Relaxed structures from a DFT study of the perfect screw dislocation in Si (Fd-3m)

They can include metastable forms and reference structures, such as a clean host or a free molecule. Learned potentials proposed many of the starting structures, and made any amorphous part.

A clean dipole's atoms and cell (Si576), relaxed in r2SCAN:
576
Lattice="20.5053 -18.873 1.925 19.7026 18.873 -1.924 0 0 15.3992" pbc="T T T"
Si 11.862 8.984 -0.851
Si 14.121 9.653 -0.661
Si 27.494 9.923 -0.69
Si 25.243 6.778 -0.609
Si 25.253 9.136 -0.558
Si 14.128 11.967 -0.597
Si 23.028 5.939 -0.52
Si 18.548 6.636 -0.524
Si 18.539 8.997 -0.494
Si 20.755 9.819 -0.459
Si 16.285 12.911 -0.367
Si 20.724 12.176 -0.33
Si 22.928 13.011 -0.341
Si 16.291 15.28 -0.119
Si 22.727 15.354 -0.039
Si 18.46 16.093 -0.014
Si 1.87 -0.381 0.272
Si 4.073 0.445 0.347
Si 37.606 0.337 0.371
Si 35.389 -0.481 0.463
Si 4.046 2.802 0.473
Si 8.503 -0.229 0.636
Si 6.255 3.624 0.59
Si 6.255 5.975 0.615
Si 10.51 -3.551 0.681
Si 33.081 3.481 0.738
Si 33.086 5.844 0.793
Si 8.487 6.727 0.79
Si 10.089 -5.886 0.903
Si 10.748 0.44 0.863
Si 10.752 2.788 0.883
Si 30.129 -5.876 1.03
Si 30.839 2.785 1.049
Si 10.729 9.779 1.032
Si 8.455 -2.522 1.077
Si 30.82 0.435 1.087
Si 12.987 5.851 1.128
Si 28.593 6.725 1.127
Si 12.988 3.491 1.184
Si 28.594 9.084 1.183
Si 7.812 -6.569 1.348
Si 30.327 -3.514 1.303
Si 26.361 3.627 1.282
Si 26.359 5.976 1.279
Si 15.22 6.603 1.3
Si 15.218 8.954 1.314
Si 28.584 -0.28 1.417
Si 17.463 2.678 1.405
Si 24.157 2.8 1.441
Si 19.677 5.872 1.41
Si 21.896 6.695 1.41
Si 21.888 9.053 1.449
Si 17.428 9.776 1.435
Si 24.104 9.88 1.399
Si 15.261 -0.515 1.473
Si 19.681 3.512 1.462
Si 24.079 12.235 1.534
Si 21.981 -0.38 1.639
Si 17.486 0.318 1.554
Si 24.184 0.442 1.573
Si 17.402 12.134 1.55
Si 19.607 12.956 1.628
Si 19.923 -3.568 1.941
Si 26.405 -3.501 1.926
Si 22.109 -2.732 1.88
Si 19.522 15.306 1.907
Si 5.19 -2.698 1.967
Si 21.708 16.142 1.966
Si 15.437 -2.832 2.079
Si 20.008 -5.918 2.22
Si 28.452 -2.5 2.236
Si 38.756 -0.442 2.241
Si 0.751 0.398 2.231
Si 17.803 -6.74 2.296
Si 24.481 -6.637 2.318
Si 5.194 -0.333 2.259
Si 17.876 -16.182 2.446
Si 20.091 -15.354 2.389
Si 20.082 -12.997 2.439
Si 22.3 -12.176 2.439
Si 22.292 -9.819 2.399
Si 17.827 -9.099 2.411
Si 26.697 -5.815 2.412
Si 15.617 -12.275 2.545
Si 15.618 -9.922 2.531
Si 24.507 -8.992 2.456
Si 34.193 0.287 2.482
Si 7.353 0.608 2.478
Si 36.431 3.461 2.475
Si 13.385 -6.085 2.598
Si 11.541 -2.783 2.65
Si 34.198 2.664 2.608
Si 7.356 2.922 2.56
Si 28.995 -9.788 2.662
Si 33.633 -3.813 2.686
Si 11.13 -9.094 2.814
Si 11.135 -6.75 2.804
Si 11.837 -0.421 2.828
Si 9.614 3.59 2.762
Si 9.618 5.943 2.757
Si 31.963 6.638 2.762
Si 31.941 -0.419 2.944
Si 31.239 -6.75 2.968
Si 29.717 3.585 3.01
Si 29.722 5.935 3.016
Si 11.86 6.652 3.012
Si 11.854 9.009 3.003
Si 13.528 -3.813 3.086
Si 31.646 -2.783 3.122
Si 33.489 -6.085 3.174
Si 14.096 2.66 3.163
Si 27.459 2.919 3.212
Si 16.34 5.799 3.235
Si 25.25 6.749 3.241
Si 14.078 9.775 3.198
Si 27.477 9.92 3.157
Si 14.09 0.284 3.289
Si 27.456 0.606 3.294
Si 16.334 3.443 3.297
Si 23.029 5.936 3.328
Si 18.553 6.638 3.327
Si 25.247 9.116 3.291
Si 14.067 12.141 3.271
Si 6.592 -5.814 3.36
Si 20.823 2.754 3.401
Si 23.038 3.577 3.367
Si 18.551 9 3.357
Si 20.768 9.82 3.392
Si 8.348 -2.5 3.536
Si 18.651 -0.438 3.531
Si 25.298 -0.334 3.513
Si 20.855 0.398 3.54
Si 20.739 12.177 3.522
Si 16.274 12.914 3.482
Si 22.948 13.014 3.513
Si 35.541 -2.831 3.693
Si 16.125 15.262 3.7
Si 6.301 -3.501 3.845
Si 25.293 -2.698 3.804
Si 18.325 16.093 3.814
Si 23.127 -3.517 3.886
Si 18.861 -2.778 3.861
Si 22.86 15.357 3.85
Si 16.693 -3.592 3.966
Si 1.877 -0.38 4.132
Si 21.125 -6.697 4.177
Si 16.687 -5.962 4.214
Si 23.328 -5.859 4.188
Si 37.59 0.319 4.213
Si 4.08 0.443 4.199
Si 21.225 -16.119 4.296
Si 23.441 -15.296 4.33
Si 18.94 -9.874 4.341
Si 21.156 -9.053 4.306
Si 35.365 -0.514 4.298
Si 4.054 2.8 4.331
Si 23.434 -12.936 4.369
Si 18.949 -12.233 4.37
Si 25.66 -9.756 4.406
Si 14.531 -6.905 4.444
Si 27.916 -6.572 4.424
Si 8.48 -0.281 4.355
Si 16.728 -13.047 4.459
Si 25.656 -12.123 4.457
Si 14.524 -9.219 4.508
Si 27.896 -8.954 4.538
Si 10.223 -3.515 4.469
Si 6.259 3.629 4.49
Si 6.258 5.979 4.495
Si 33.091 3.489 4.591
Si 8.492 6.732 4.648
Si 12.266 -9.885 4.697
Si 10.025 -5.877 4.742
Si 28.559 -2.522 4.695
Si 10.716 0.435 4.684
Si 10.735 2.784 4.721
Si 33.09 5.848 4.65
Si 30.193 -5.888 4.869
Si 30.852 0.439 4.91
Si 30.855 2.787 4.891
Si 10.733 9.8 4.898
Si 12.977 3.479 5.03
Si 12.982 5.841 4.973
Si 28.594 6.734 4.979
Si 28.597 9.096 5.026
Si 30.614 -3.552 5.09
Si 28.607 -0.23 5.137
Si 15.218 6.591 5.122
Si 15.22 8.939 5.115
Si 7.775 -6.571 5.198
Si 26.36 3.627 5.181
Si 26.361 5.978 5.156
Si 24.116 9.893 5.249
Si 15.285 -0.48 5.31
Si 17.475 2.694 5.258
Si 24.151 2.803 5.299
Si 19.691 3.521 5.309
Si 19.683 5.879 5.26
Si 21.902 6.703 5.261
Si 21.898 9.062 5.304
Si 17.422 9.772 5.276
Si 17.503 0.338 5.406
Si 24.177 0.446 5.425
Si 17.398 12.13 5.397
Si 24.096 12.254 5.39
Si 13.451 -3.781 5.529
Si 21.975 -0.38 5.499
Si 19.602 12.952 5.465
Si 26.595 -3.465 5.672
Si 19.482 15.304 5.69
Si 21.659 16.144 5.75
Si 15.527 -2.792 5.831
Si 22.061 -2.729 5.798
Si 19.884 -3.569 5.856
Si 5.358 -2.684 5.884
Si 20.004 -5.921 6.082
Si 38.741 -0.437 6.089
Si 5.2 -0.338 6.116
Si 0.742 0.398 6.078
Si 20.083 -15.359 6.234
Si 22.297 -9.812 6.242
Si 17.8 -6.742 6.15
Si 24.497 -6.62 6.152
Si 26.724 -5.79 6.238
Si 17.865 -16.192 6.284
Si 20.08 -12.999 6.284
Si 22.3 -12.173 6.284
Si 17.825 -9.099 6.271
Si 24.516 -8.982 6.291
Si 13.389 -6.012 6.316
Si 34.181 0.26 6.337
Si 7.409 0.431 6.322
Si 36.435 3.434 6.326
Si 15.622 -12.277 6.425
Si 15.623 -9.931 6.433
Si 11.47 -2.745 6.353
Si 7.397 2.797 6.409
Si 28.999 -9.779 6.523
Si 34.196 2.644 6.459
Si 11.134 -9.074 6.649
Si 11.151 -6.72 6.613
Si 9.619 3.567 6.617
Si 9.615 5.923 6.609
Si 31.96 6.648 6.61
Si 11.807 -0.408 6.656
Si 31.911 -0.41 6.816
Si 11.862 8.984 6.849
Si 31.255 -6.72 6.858
Si 29.724 3.572 6.853
Si 29.719 5.931 6.862
Si 11.856 6.633 6.86
Si 14.091 2.649 7.013
Si 14.121 9.653 7.038
Si 27.494 9.923 7.01
Si 31.573 -2.746 7.118
Si 14.077 0.263 7.134
Si 27.513 0.433 7.149
Si 27.502 2.8 7.062
Si 16.325 3.453 7.146
Si 16.326 5.821 7.088
Si 25.243 6.778 7.09
Si 25.253 9.136 7.142
Si 14.128 11.967 7.102
Si 33.493 -6.012 7.155
Si 6.621 -5.79 7.232
Si 23.03 3.578 7.22
Si 23.028 5.939 7.179
Si 18.548 6.636 7.176
Si 18.539 8.997 7.205
Si 20.755 9.819 7.24
Si 20.814 2.756 7.253
Si 16.285 12.911 7.332
Si 18.64 -0.441 7.382
Si 25.305 -0.338 7.356
Si 20.846 0.399 7.393
Si 20.724 12.176 7.37
Si 22.928 13.011 7.359
Si 35.63 -2.793 7.641
Si 25.462 -2.685 7.587
Si 16.291 15.28 7.58
Si 23.263 -3.519 7.697
Si 18.727 -2.783 7.732
Si 22.727 15.354 7.66
Si 18.46 16.093 7.685
Si 16.526 -3.612 7.846
Si 6.492 -3.464 7.799
Si 33.554 -3.781 7.943
Si 21.141 -6.697 8.025
Si 23.351 -5.864 8.034
Si 1.87 -0.381 7.972
Si 4.073 0.445 8.046
Si 21.214 -16.118 8.143
Si 16.675 -5.96 8.065
Si 37.606 0.337 8.07
Si 23.429 -15.296 8.176
Si 23.426 -12.935 8.217
Si 18.954 -12.239 8.22
Si 18.953 -9.876 8.189
Si 21.169 -9.054 8.155
Si 35.389 -0.481 8.163
Si 4.046 2.802 8.172
Si 16.74 -13.079 8.311
Si 25.639 -12.097 8.306
Si 25.642 -9.739 8.255
Si 14.477 -9.099 8.348
Si 14.467 -6.733 8.275
Si 27.879 -6.569 8.272
Si 8.503 -0.229 8.335
Si 6.255 3.624 8.29
Si 6.255 5.975 8.314
Si 27.878 -8.95 8.389
Si 10.51 -3.551 8.381
Si 33.081 3.481 8.438
Si 12.253 -9.868 8.544
Si 33.086 5.844 8.492
Si 8.487 6.727 8.49
Si 10.089 -5.886 8.602
Si 10.748 0.44 8.563
Si 10.752 2.788 8.582
Si 30.129 -5.876 8.729
Si 30.839 2.785 8.749
Si 10.729 9.779 8.732
Si 8.455 -2.522 8.777
Si 30.82 0.435 8.787
Si 12.987 5.851 8.828
Si 28.593 6.725 8.827
Si 12.988 3.491 8.883
Si 28.594 9.084 8.883
Si 7.812 -6.569 9.048
Si 30.327 -3.514 9.002
Si 26.361 3.627 8.982
Si 26.359 5.975 8.978
Si 15.22 6.603 9
Si 15.218 8.954 9.014
Si 28.584 -0.28 9.116
Si 17.463 2.678 9.104
Si 24.157 2.8 9.14
Si 19.677 5.872 9.11
Si 21.896 6.695 9.11
Si 21.888 9.053 9.148
Si 17.428 9.776 9.135
Si 24.104 9.88 9.098
Si 15.261 -0.515 9.173
Si 19.681 3.512 9.161
Si 24.079 12.235 9.233
Si 21.981 -0.38 9.339
Si 17.486 0.318 9.254
Si 24.184 0.442 9.273
Si 17.402 12.134 9.25
Si 19.607 12.956 9.327
Si 19.923 -3.568 9.641
Si 26.405 -3.501 9.626
Si 22.108 -2.732 9.58
Si 19.522 15.306 9.607
Si 5.19 -2.698 9.667
Si 21.708 16.142 9.665
Si 15.437 -2.832 9.778
Si 20.008 -5.918 9.919
Si 28.452 -2.5 9.935
Si 38.756 -0.442 9.941
Si 0.751 0.398 9.931
Si 17.803 -6.74 9.996
Si 24.481 -6.637 10.018
Si 5.194 -0.333 9.958
Si 17.876 -16.182 10.145
Si 20.091 -15.354 10.089
Si 20.082 -12.997 10.139
Si 22.3 -12.176 10.138
Si 22.292 -9.819 10.099
Si 17.827 -9.099 10.111
Si 26.697 -5.815 10.112
Si 15.617 -12.275 10.244
Si 15.618 -9.922 10.231
Si 24.507 -8.992 10.155
Si 34.193 0.287 10.182
Si 7.353 0.608 10.177
Si 36.431 3.461 10.174
Si 13.385 -6.085 10.298
Si 11.541 -2.783 10.35
Si 34.198 2.664 10.308
Si 7.356 2.922 10.26
Si 28.995 -9.787 10.362
Si 33.633 -3.813 10.385
Si 11.13 -9.094 10.514
Si 11.135 -6.75 10.503
Si 11.837 -0.421 10.528
Si 9.614 3.59 10.462
Si 9.618 5.943 10.457
Si 31.963 6.638 10.462
Si 31.941 -0.419 10.643
Si 31.239 -6.75 10.667
Si 29.717 3.585 10.71
Si 29.722 5.935 10.715
Si 11.86 6.652 10.712
Si 11.854 9.009 10.703
Si 13.528 -3.813 10.785
Si 31.645 -2.783 10.822
Si 33.489 -6.085 10.874
Si 14.096 2.66 10.863
Si 27.459 2.919 10.912
Si 16.34 5.799 10.935
Si 25.25 6.749 10.941
Si 14.078 9.775 10.898
Si 27.477 9.92 10.856
Si 14.09 0.284 10.989
Si 27.456 0.606 10.994
Si 16.334 3.443 10.996
Si 23.028 5.936 11.028
Si 18.553 6.638 11.026
Si 25.247 9.116 10.99
Si 14.067 12.141 10.971
Si 6.592 -5.814 11.059
Si 20.823 2.754 11.1
Si 23.038 3.577 11.066
Si 18.551 9 11.057
Si 20.768 9.82 11.092
Si 8.348 -2.5 11.235
Si 18.651 -0.438 11.231
Si 25.298 -0.333 11.212
Si 20.855 0.398 11.24
Si 20.739 12.177 11.221
Si 16.274 12.914 11.181
Si 22.948 13.014 11.212
Si 35.541 -2.831 11.392
Si 16.125 15.262 11.4
Si 6.3 -3.501 11.545
Si 25.293 -2.698 11.504
Si 18.325 16.093 11.514
Si 23.127 -3.517 11.586
Si 18.86 -2.778 11.561
Si 22.86 15.357 11.55
Si 16.693 -3.592 11.666
Si 1.877 -0.38 11.831
Si 21.125 -6.697 11.877
Si 16.687 -5.961 11.914
Si 23.328 -5.859 11.888
Si 37.59 0.319 11.913
Si 4.08 0.443 11.898
Si 21.225 -16.119 11.996
Si 23.441 -15.296 12.03
Si 18.94 -9.874 12.041
Si 21.156 -9.053 12.006
Si 35.365 -0.514 11.997
Si 4.054 2.8 12.031
Si 23.434 -12.936 12.069
Si 18.949 -12.233 12.07
Si 25.66 -9.756 12.105
Si 14.531 -6.905 12.144
Si 27.916 -6.572 12.123
Si 8.48 -0.281 12.054
Si 16.728 -13.047 12.158
Si 25.656 -12.123 12.156
Si 14.524 -9.219 12.208
Si 27.896 -8.954 12.238
Si 10.223 -3.515 12.169
Si 6.259 3.629 12.19
Si 6.258 5.979 12.194
Si 33.091 3.489 12.291
Si 33.09 5.848 12.35
Si 8.492 6.732 12.348
Si 12.266 -9.885 12.397
Si 10.025 -5.877 12.442
Si 28.559 -2.522 12.394
Si 10.716 0.435 12.384
Si 10.735 2.784 12.421
Si 30.193 -5.888 12.568
Si 30.852 0.439 12.609
Si 30.855 2.787 12.591
Si 10.733 9.8 12.597
Si 12.977 3.479 12.73
Si 12.982 5.841 12.673
Si 28.594 6.734 12.678
Si 28.597 9.096 12.725
Si 30.614 -3.552 12.79
Si 28.607 -0.23 12.836
Si 15.218 6.591 12.822
Si 15.22 8.939 12.814
Si 7.775 -6.571 12.897
Si 26.36 3.627 12.881
Si 26.361 5.978 12.856
Si 24.116 9.893 12.949
Si 15.285 -0.48 13.009
Si 17.475 2.694 12.957
Si 24.151 2.803 12.998
Si 19.691 3.521 13.008
Si 19.683 5.879 12.96
Si 21.902 6.703 12.961
Si 21.898 9.062 13.003
Si 17.422 9.772 12.976
Si 17.503 0.338 13.106
Si 24.177 0.446 13.124
Si 17.398 12.13 13.097
Si 24.096 12.254 13.09
Si 13.451 -3.781 13.228
Si 21.975 -0.38 13.199
Si 19.602 12.952 13.164
Si 26.595 -3.465 13.372
Si 19.482 15.304 13.39
Si 21.659 16.144 13.449
Si 15.527 -2.792 13.531
Si 22.061 -2.729 13.498
Si 19.884 -3.569 13.555
Si 5.358 -2.684 13.584
Si 17.8 -6.742 13.85
Si 20.004 -5.921 13.781
Si 38.741 -0.437 13.789
Si 5.2 -0.338 13.815
Si 0.742 0.398 13.777
Si 20.083 -15.359 13.933
Si 22.297 -9.812 13.941
Si 24.497 -6.62 13.852
Si 26.724 -5.79 13.937
Si 17.865 -16.192 13.984
Si 20.08 -12.998 13.984
Si 22.3 -12.173 13.984
Si 17.825 -9.099 13.971
Si 24.516 -8.982 13.99
Si 13.389 -6.012 14.016
Si 34.181 0.26 14.037
Si 7.409 0.431 14.021
Si 36.435 3.434 14.026
Si 15.622 -12.277 14.125
Si 15.623 -9.931 14.132
Si 11.47 -2.745 14.052
Si 7.397 2.797 14.109
Si 28.999 -9.779 14.223
Si 34.196 2.644 14.159
Si 11.134 -9.074 14.348
Si 11.151 -6.72 14.313
Si 9.619 3.567 14.317
Si 9.615 5.923 14.309
Si 31.96 6.648 14.309
Si 11.807 -0.408 14.355
Si 31.911 -0.41 14.515
Si 31.255 -6.72 14.558
Si 29.724 3.572 14.553
Si 29.719 5.931 14.561
Si 11.856 6.633 14.559
Si 14.091 2.649 14.713
Si 31.573 -2.746 14.818
Si 14.077 0.263 14.834
Si 27.513 0.433 14.849
Si 27.502 2.8 14.762
Si 16.325 3.453 14.846
Si 16.325 5.821 14.787
Si 33.493 -6.012 14.855
Si 6.621 -5.79 14.932
Si 23.029 3.578 14.92
Si 20.814 2.756 14.953
Si 18.64 -0.441 15.082
Si 25.305 -0.338 15.055
Si 20.846 0.399 15.093
Si 35.63 -2.793 15.34
Si 25.462 -2.685 15.287
Si 23.263 -3.519 15.396
Si 18.727 -2.783 15.432
Si 16.526 -3.612 15.545
Si 6.492 -3.465 15.498
Si 33.554 -3.781 15.643
Si 21.141 -6.697 15.725
Si 23.352 -5.864 15.734
Si 21.214 -16.118 15.842
Si 16.675 -5.96 15.764
Si 23.429 -15.296 15.875
Si 23.426 -12.935 15.916
Si 18.954 -12.238 15.92
Si 18.953 -9.876 15.889
Si 21.169 -9.054 15.855
Si 16.74 -13.079 16.01
Si 25.639 -12.097 16.005
Si 25.642 -9.739 15.955
Si 14.477 -9.099 16.048
Si 14.467 -6.733 15.975
Si 27.879 -6.569 15.972
Si 27.878 -8.95 16.089
Si 12.253 -9.868 16.243
